Relaxed surfaces of InHg3Cd3 (I4mm)

Miller indices refer to the conventional cell with roughly a = 4.0 Å, c = 21.3 Å. A slab's termination, or an adsorbate's site, needn't be the most stable one. Unless it was free, the lattice is the bulk crystal's, which may come from another functional.

A (107) slab (15 Cd, 15 Hg and 5 In atoms), relaxed in r2SCAN with the first 7 atoms held:
35
Lattice="4.0498 0 0 -2.0249 17.3945 0 0 0 23.8695" pbc="T T F"
Cd 2.025 10.811 11.915
Hg 2.025 15.76 11.885
In 2.025 0.903 11.959
Hg 0 3.39 11.962
Cd 2.025 5.878 11.967
Hg 0 8.376 11.985
Cd 0 13.324 11.954
Hg -0.001 13.615 6.632
Cd 2.006 0.648 6.949
Hg -0.03 2.934 6.909
Hg 0 9.164 7.04
Cd 2.022 11.429 7.209
Cd 2.018 15.814 7.188
In 2.021 6.792 7.337
In 2.009 3.848 9.211
Cd 2.033 13.768 9.503
Hg 0.001 1.188 9.578
Cd 2.035 8.923 9.606
Hg 0.004 11.413 9.631
Cd 0.005 16.129 9.551
Hg -0.001 6.286 9.666
Hg -0.004 0.48 14.347
Cd 2.017 7.921 14.289
Hg 1.998 12.757 14.253
Cd 2.024 3.004 14.418
Hg 0 5.435 14.354
Cd -0.017 10.356 14.35
In -0.006 15.294 14.381
Cd 2.024 0.662 16.67
Cd 2.027 5.563 16.731
Cd -0.008 7.941 16.674
Hg 1.995 10.325 16.812
In -0.079 12.913 16.779
Hg -0.002 3.128 16.981
Hg 2.002 15.575 17.096
